Relaxed crystal structures

HfTi3N (C2/m), relaxed in r2SCAN:
{"group": "C2/m", "cell": {"a": 10.679, "b": 6.022, "c": 4.828, "beta": 89.6}, "sites": [["Hf", "4i", 0.1689, 0, 0.2643], ["Ti", "4i", 0.659, 0, 0.2592], ["Ti", "8j", 0.425, 0.2473, 0.244], ["N", "2a", 0, 0, 0], ["N", "2b", 0, 0.5, 0]]}
